Relaxed structures from a DFT study of interstitial Mo in Si (Fd-3m)

They can include metastable forms, forms that only their symmetry keeps from distorting, and reference structures, such as a clean host or a free molecule. Many lattices were held, and may come from another functional. Learned potentials proposed many of the starting structures, and made any amorphous part.

A supercell with the defect (1 Mo and 216 Si atoms), relaxed in r2SCAN:
217
Lattice="16.3327 0 0 0 0 16.3327 0 -16.3327 0" pbc="T T T"
Si 6.127 -15.654 0.679
Si 0.674 -15.646 0.688
Si 11.522 -15.605 0.728
Si 3.404 -12.93 0.682
Si 8.838 -12.922 0.671
Si 14.298 -12.937 0.689
Si 0.68 -10.207 0.682
Si 6.123 -10.206 0.681
Si 11.57 -10.211 0.679
Si 3.404 -7.487 0.68
Si 8.847 -7.488 0.681
Si 14.29 -7.484 0.68
Si 0.688 -4.773 0.671
Si 6.123 -4.764 0.682
Si 11.564 -4.757 0.686
Si 14.338 -2.089 0.727
Si 3.4 -2.041 0.68
Si 8.854 -2.048 0.686
Si 4.766 -14.292 2.041
Si 15.66 -14.284 2.048
Si 2.043 -11.567 2.041
Si 7.483 -11.565 2.042
Si 12.935 -11.569 2.039
Si 4.764 -8.846 2.042
Si 10.209 -8.849 2.04
Si 15.652 -8.845 2.041
Si 2.045 -6.127 2.042
Si 7.485 -6.125 2.041
Si 12.926 -6.125 2.039
Si 4.762 -3.402 2.041
Si 10.204 -3.407 2.046
Si 2.042 -0.675 2.04
Si 7.486 -0.685 2.039
Si 10.179 -14.264 2.07
Si 15.679 -3.431 2.071
Si 12.934 -0.675 2.068
Si 3.404 -15.652 3.403
Si 8.837 -15.662 3.413
Si 14.3 -15.643 3.398
Si 0.684 -12.926 3.407
Si 6.124 -12.931 3.403
Si 11.578 -12.922 3.412
Si 3.403 -10.208 3.403
Si 8.847 -10.208 3.402
Si 14.291 -10.207 3.403
Si 0.68 -7.486 3.403
Si 6.124 -7.486 3.403
Si 11.568 -7.488 3.403
Si 3.403 -4.764 3.403
Si 8.844 -4.767 3.406
Si 14.281 -4.774 3.413
Si 0.689 -2.032 3.412
Si 6.123 -2.042 3.403
Si 11.563 -2.047 3.395
Si 2.043 -14.291 4.765
Si 7.482 -14.291 4.768
Si 12.936 -14.292 4.764
Si 4.764 -11.569 4.764
Si 10.208 -11.566 4.766
Si 15.652 -11.567 4.765
Si 2.042 -8.847 4.764
Si 7.486 -8.847 4.764
Si 12.93 -8.847 4.764
Si 4.764 -6.125 4.764
Si 10.208 -6.126 4.765
Si 15.653 -6.129 4.768
Si 2.045 -3.403 4.767
Si 7.485 -3.402 4.764
Si 12.925 -3.4 4.764
Si 4.764 -0.68 4.764
Si 10.211 -0.685 4.764
Si 15.651 -0.675 4.765
Si 0.681 -15.651 6.127
Si 6.122 -15.653 6.127
Si 11.57 -15.654 6.123
Si 3.403 -12.93 6.126
Si 8.847 -12.931 6.125
Si 14.292 -12.93 6.127
Si 0.68 -10.208 6.126
Si 6.125 -10.209 6.125
Si 11.569 -10.207 6.127
Si 3.402 -7.486 6.125
Si 8.846 -7.486 6.125
Si 14.289 -7.488 6.127
Si 0.68 -4.764 6.125
Si 6.124 -4.764 6.125
Si 11.568 -4.764 6.126
Si 3.404 -2.041 6.127
Si 8.847 -2.042 6.127
Si 14.29 -2.04 6.123
Si 4.763 -14.29 7.486
Si 10.209 -14.292 7.483
Si 15.652 -14.291 7.488
Si 2.042 -11.569 7.486
Si 7.486 -11.569 7.486
Si 12.93 -11.568 7.486
Si 4.764 -8.847 7.486
Si 10.208 -8.846 7.486
Si 15.653 -8.847 7.486
Si 2.042 -6.125 7.486
Si 7.486 -6.125 7.486
Si 12.93 -6.125 7.486
Si 4.764 -3.403 7.485
Si 10.209 -3.402 7.488
Si 15.652 -3.402 7.483
Si 2.042 -0.68 7.486
Si 7.486 -0.68 7.486
Si 12.93 -0.68 7.486
Si 3.404 -15.653 8.846
Si 8.846 -15.652 8.846
Si 14.289 -15.654 8.85
Si 0.68 -12.931 8.847
Si 6.124 -12.93 8.847
Si 11.568 -12.93 8.846
Si 3.402 -10.209 8.847
Si 8.846 -10.208 8.847
Si 14.289 -10.206 8.845
Si 0.68 -7.487 8.847
Si 6.124 -7.486 8.847
Si 11.569 -7.487 8.846
Si 3.403 -4.764 8.847
Si 8.847 -4.763 8.847
Si 14.292 -4.765 8.845
Si 0.68 -2.043 8.845
Si 6.123 -2.041 8.845
Si 11.57 -2.04 8.85
Si 2.045 -14.291 10.205
Si 7.485 -14.291 10.206
Si 12.925 -14.293 10.208
Si 4.764 -11.569 10.208
Si 10.208 -11.567 10.206
Si 15.652 -11.565 10.204
Si 2.042 -8.847 10.208
Si 7.486 -8.847 10.208
Si 12.93 -8.847 10.207
Si 4.764 -6.125 10.208
Si 10.207 -6.127 10.205
Si 15.653 -6.127 10.206
Si 2.044 -3.402 10.206
Si 7.483 -3.402 10.204
Si 12.935 -3.401 10.207
Si 4.764 -0.68 10.207
Si 10.21 -0.675 10.207
Si 15.65 -0.685 10.207
Si 0.689 -15.663 11.561
Si 6.123 -15.651 11.569
Si 11.561 -15.646 11.576
Si 3.402 -12.931 11.57
Si 8.843 -12.927 11.565
Si 14.28 -12.921 11.56
Si 0.68 -10.208 11.57
Si 6.124 -10.208 11.569
Si 11.568 -10.207 11.57
Si 3.403 -7.487 11.569
Si 8.846 -7.486 11.57
Si 14.292 -7.488 11.569
Si 0.685 -4.768 11.565
Si 6.124 -4.764 11.57
Si 11.578 -4.773 11.561
Si 14.299 -2.051 11.575
Si 3.404 -2.043 11.569
Si 8.837 -2.032 11.561
Si 4.762 -14.291 12.931
Si 10.202 -14.284 12.923
Si 15.679 -14.263 12.903
Si 2.045 -11.565 12.93
Si 7.485 -11.568 12.93
Si 12.925 -11.569 12.932
Si 4.764 -8.847 12.929
Si 10.208 -8.844 12.931
Si 15.652 -8.849 12.93
Si 2.044 -6.126 12.93
Si 7.482 -6.129 12.93
Si 12.936 -6.126 12.931
Si 4.766 -3.402 12.93
Si 10.179 -3.431 12.903
Si 15.661 -3.409 12.922
Si 2.042 -0.685 12.932
Si 7.485 -0.675 12.932
Si 12.931 -0.682 12.902
Si 14.336 -15.608 14.245
Si 11.522 -2.09 14.244
Si 3.4 -15.654 14.293
Si 8.853 -15.644 14.283
Si 0.689 -12.921 14.302
Si 6.123 -12.93 14.291
Si 11.561 -12.937 14.284
Si 3.404 -10.207 14.293
Si 8.846 -10.207 14.291
Si 14.289 -10.211 14.293
Si 0.681 -7.488 14.29
Si 6.122 -7.488 14.293
Si 11.57 -7.484 14.293
Si 3.404 -4.765 14.291
Si 8.837 -4.773 14.301
Si 14.301 -4.759 14.282
Si 0.675 -2.05 14.284
Si 6.127 -2.04 14.293
Si 7.485 -14.293 15.647
Si 10.21 -11.569 15.647
Si 15.651 -6.126 15.647
Si 2.043 -3.401 15.647
Si 12.935 -3.431 15.647
Si 10.182 -0.676 15.649
Mo 12.935 -0.678 15.648
Si 2.042 -14.293 15.657
Si 12.929 -14.264 15.654
Si 4.764 -11.568 15.652
Si 15.65 -11.569 15.657
Si 2.042 -8.847 15.652
Si 7.486 -8.847 15.652
Si 12.93 -8.847 15.652
Si 4.764 -6.125 15.652
Si 10.211 -6.125 15.657
Si 7.486 -3.4 15.657
Si 4.764 -0.68 15.652
Si 15.68 -0.682 15.652
